Relaxed point defects in ScRu4Ge2 (P42/mnm)

Each is one defect in a periodic cell, named by the atoms that it adds and removes. Nearby atoms may have rearranged, and its site needn't be the most stable one. Unless it was free, the lattice is the bulk crystal's, which may come from another functional.

One interstitial He atom (Ge16HeRu32Sc8), relaxed in PBEsol with the lattice free:
57
Lattice="-7.4342 -7.4342 0 -7.3904 7.3904 -0.0001 7.4122 0.022 -7.8307" pbc="T T T"
Ge -2.12 -2.157 -7.818
Sc 0.019 -0.019 -7.828
Ge 2.157 2.12 -7.818
He -3.676 3.676 -7.17
Ge -1.567 -5.867 -5.872
Ru 0.637 -4.866 -5.879
Sc -3.698 -3.736 -5.864
Ru -0.605 -2.587 -5.872
Ge -5.83 -1.604 -5.872
Ge 1.61 -1.61 -5.878
Ru -2.551 -0.642 -5.872
Ru 4.866 -0.637 -5.879
Ru -4.829 0.599 -5.88
Ru 2.587 0.605 -5.872
Ge -1.571 1.571 -5.877
Ru 0.642 2.551 -5.872
Ru -0.599 4.829 -5.88
Sc -3.676 3.676 -5.364
Ru -3.08 -6.306 -3.922
Ge -5.288 -5.325 -3.923
Ru -1.128 -4.355 -3.922
Ru -6.269 -3.117 -3.921
Ge -2.109 -2.147 -3.923
Ru -4.317 -1.166 -3.921
Sc -7.394 -0.04 -3.915
Sc 0.019 -0.019 -3.949
Ru -3.075 1.116 -3.914
Ge -5.327 2.026 -3.885
Ru -1.116 3.075 -3.914
Ru -6.237 4.279 -3.914
Ge -2.026 5.327 -3.885
Ru -4.279 6.237 -3.914
Sc -3.699 -3.735 -2.059
Ru -6.789 -4.887 -1.966
Ge -5.822 -1.612 -1.967
Ru -2.547 -0.645 -1.966
Ru -12.239 0.564 -1.966
Ge -8.966 1.532 -1.967
Ge -1.554 1.554 -1.973
Ru -7.998 4.805 -1.966
Ge -5.8 5.8 -1.973
Ru -8.022 -2.611 -1.941
Ru -9.963 -0.669 -1.941
Ru -4.823 0.587 -1.941
Ru -6.766 2.529 -1.941
Sc -3.677 3.677 -1.919
Ru -8.546 -4.386 -0.002
Ru -6.29 -3.107 -0.019
Ru -11.739 -1.193 -0.002
Ru -4.327 -1.144 -0.019
Ru -10.46 1.063 -0.018
Ru -3.048 1.112 -0.002
Ge -12.713 2.031 -0.025
Ru -8.497 3.026 -0.018
Ru -6.241 4.305 -0.002
Ge -9.465 5.278 -0.025
Sc -7.372 7.372 -0.027
